Relaxed structures from a DFT study of a free-standing (010) film of 6 cation layers cut from monoclinic (P21/c) HfO2; with 1 × (3 O replaced by 2 N) on each face per 26 Å² cell

They can include metastable forms, forms that only their symmetry keeps from distorting, and reference structures, such as a clean host or a free molecule. Many lattices were held, and may come from another functional. Learned potentials proposed many of the starting structures, and made any amorphous part.

A film (12 Hf, 4 N and 18 O atoms), relaxed in r2SCAN+rVV10:
34
Lattice="5.0868 0 0 0.8486 5.1799 0 0 0 29" pbc="T T F"
O 3.316 5.019 6.976
O 5.404 2.334 7.347
Hf 4.328 3.774 8.127
Hf 1.481 1.005 8.183
N 0.81 4.863 9.121
N 2.929 2.462 9.203
O 3.402 5.037 9.572
Hf 3.852 1.045 10.506
Hf 2.099 4.014 10.692
O 0.624 0.92 11.32
O 3.215 2.522 11.902
O 3.665 5.117 12.02
O 0.869 3.475 12.27
Hf 1.652 1.542 12.983
Hf 4.265 3.695 13.426
O 4.991 1.76 14.011
O 2.259 0.134 14.477
O 2.684 2.724 14.523
O 5.415 4.35 14.99
Hf 3.841 1.105 15.575
Hf 2.076 4.132 16.017
O 0.444 0.885 16.73
O 3.241 2.528 16.981
O 3.64 5.113 17.098
O 1.049 3.51 17.68
Hf 1.675 1.425 18.308
Hf 4.277 3.636 18.494
O 2.978 2.448 19.428
N 3.354 5.053 19.797
N 0.386 2.274 19.879
Hf 1.907 3.597 20.817
Hf 3.905 1.185 20.874
O 5.83 4.926 21.653
O 2.894 2.431 22.024
